Relaxed structures: Sr2AlNbO6

In Sr2AlNbO6, one Sr atom in 8 was replaced by Y, Ba or Lu. All runs used one cell of 40 atoms, in which the atoms and the lattice relaxed.

Y substituting for Sr in Sr2AlNbO6 (Fm-3m), 1 in 8, relaxed in PBEsol:
40
Lattice="-0.0022 7.7433 -0.0004 7.7476 -0.0022 -0.001 0.001 0.0004 -7.7439" pbc="T T T"
Al 3.867 3.859 -7.742
O 5.857 0.059 -7.627
O 5.768 3.797 -7.638
O 0.167 1.89 -7.466
O 3.926 5.76 -7.528
Y 1.923 1.928 -5.872
O 3.652 3.568 -5.856
O 0.134 7.573 -5.852
O 3.649 0.293 -5.769
Sr 5.805 1.934 -5.824
O 0.128 4.041 -5.779
Sr 1.987 5.804 -5.804
Sr 5.901 5.803 -5.814
O 0.257 1.977 -4.174
O 3.995 5.845 -4.106
O 5.776 0.132 -3.989
O 5.855 3.74 -3.995
Al 3.867 0.006 -3.886
Al 0.015 3.862 -3.889
Nb 3.866 3.868 -3.869
Nb 0.013 7.732 -3.876
O 1.901 3.993 -3.779
O 1.979 7.621 -3.773
O 3.742 1.897 -3.694
O 7.638 5.764 -3.711
O 7.652 3.651 -1.988
O 3.97 7.558 -1.983
O 7.648 0.216 -1.902
Sr 1.891 1.934 -1.948
Sr 5.725 1.933 -1.949
O 3.966 4.05 -1.899
Sr 1.945 5.803 -1.929
Sr 5.816 5.803 -1.941
O 3.802 1.969 -0.186
O 7.701 5.848 -0.187
O 1.979 3.894 -0.087
O 1.895 7.713 -0.085
Al 0.009 0.005 0
Nb 0.003 3.881 -0.012
Nb 3.872 7.736 -0.017

Y substituting for Sr in Sr2AlNbO6 (Fm-3m), 1 in 8, relaxed in HSE06:
40
Lattice="-0.0063 7.7538 -0.0005 7.7583 -0.0063 0.0015 -0.0015 0.0005 -7.7482" pbc="T T T"
O 5.766 3.837 -7.663
Al 3.868 3.861 -7.745
O 5.861 0.02 -7.649
O 3.881 5.766 -7.56
O 0.11 1.894 -7.493
Y 1.934 1.922 -5.97
O 3.684 0.263 -5.771
Sr 5.813 1.934 -5.825
O 3.685 3.595 -5.847
O 0.097 4.03 -5.788
Sr 1.972 5.81 -5.803
Sr 5.89 5.807 -5.812
O 0.107 7.603 -5.849
O 0.246 1.976 -4.162
O 3.991 5.843 -4.075
O 5.792 0.121 -3.965
O 5.855 3.752 -3.969
Al 3.871 0.006 -3.887
Al 0.016 3.867 -3.897
Nb 3.865 3.865 -3.87
Nb 0.014 7.75 -3.884
O 1.908 3.996 -3.796
O 1.973 7.633 -3.788
O 3.762 1.902 -3.709
O 7.656 5.778 -3.733
Sr 1.904 1.937 -1.958
O 7.685 3.68 -1.98
O 3.946 7.591 -1.971
O 7.682 0.192 -1.908
Sr 5.749 1.934 -1.944
O 3.94 4.028 -1.903
Sr 1.941 5.809 -1.929
Sr 5.82 5.807 -1.945
O 7.748 5.853 -0.168
O 3.831 1.967 -0.146
Al 0.006 0.004 -0.001
O 1.898 0.034 -0.037
O 1.976 3.832 -0.036
Nb 7.75 3.883 -0.01
Nb 3.88 7.739 -0.014

Ba substituting for Sr in Sr2AlNbO6 (Fm-3m), 1 in 8, relaxed in PBEsol:
{"group": "P-43m", "cell": {"a": 7.787}, "sites": [["Al", "4e", 0.2506, 0.2506, 0.2506], ["Ba", "1a", 0, 0, 0], ["Nb", "4e", 0.2516, 0.2516, 0.7484], ["O", "12i", 0.0039, 0.2528, 0.2528], ["O", "12i", 0.251, 0.251, 0.4955], ["Sr", "1b", 0.5, 0.5, 0.5], ["Sr", "3c", 0, 0.5, 0.5], ["Sr", "3d", 0, 0, 0.5]]}

Ba substituting for Sr in Sr2AlNbO6 (Fm-3m), 1 in 8, relaxed in HSE06:
{"group": "P-43m", "cell": {"a": 7.793}, "sites": [["Al", "4e", 0.2508, 0.2508, 0.2508], ["Ba", "1a", 0, 0, 0], ["Nb", "4e", 0.2516, 0.2516, 0.7484], ["O", "12i", 0.0032, 0.2529, 0.2529], ["O", "12i", 0.2511, 0.2511, 0.4963], ["Sr", "1b", 0.5, 0.5, 0.5], ["Sr", "3c", 0, 0.5, 0.5], ["Sr", "3d", 0, 0, 0.5]]}

Lu substituting for Sr in Sr2AlNbO6 (Fm-3m), 1 in 8, spin-polarized, relaxed in PBEsol:
40
Lattice="-0.0011 7.7468 0.0012 7.7475 -0.0011 -0.001 0.001 -0.0012 -7.7475" pbc="T T T"
Al 0.021 0.007 -7.738
Nb 0.008 3.882 -7.717
Al 3.859 3.851 -7.745
O 5.759 3.691 -7.637
O 4.021 5.754 -7.574
O 0.3 1.894 -7.505
O 1.915 7.649 -7.504
Lu 2.139 1.735 -6.019
O 3.626 3.571 -5.858
O 3.97 0.247 -5.795
Sr 5.853 1.951 -5.796
O 0.075 3.996 -5.754
Sr 1.915 5.767 -5.8
Sr 5.844 5.818 -5.774
O 7.583 7.652 -5.849
O 1.978 0.249 -4.179
O 3.755 5.86 -4.06
O 7.621 1.997 -3.955
O 5.823 3.992 -3.986
Al 3.865 0.014 -3.901
Nb 7.738 0.034 -3.889
Nb 3.837 3.864 -3.869
Al 7.741 3.878 -3.873
O 1.875 3.795 -3.756
O 0.108 5.797 -3.76
O 5.759 7.658 -3.751
O 3.968 1.903 -3.715
Sr 1.921 1.957 -1.985
Sr 5.801 1.977 -1.976
O 7.629 3.765 -1.956
Sr 5.83 5.789 -1.962
O 3.694 7.598 -1.996
O 0.18 0.116 -1.891
O 3.958 4.002 -1.891
Sr 1.894 5.776 -1.932
O 5.865 0.177 -0.153
O 3.625 1.958 -0.102
O 1.969 4.037 -0.097
O 7.618 5.86 -0.091
Nb 3.914 7.705 -0.047
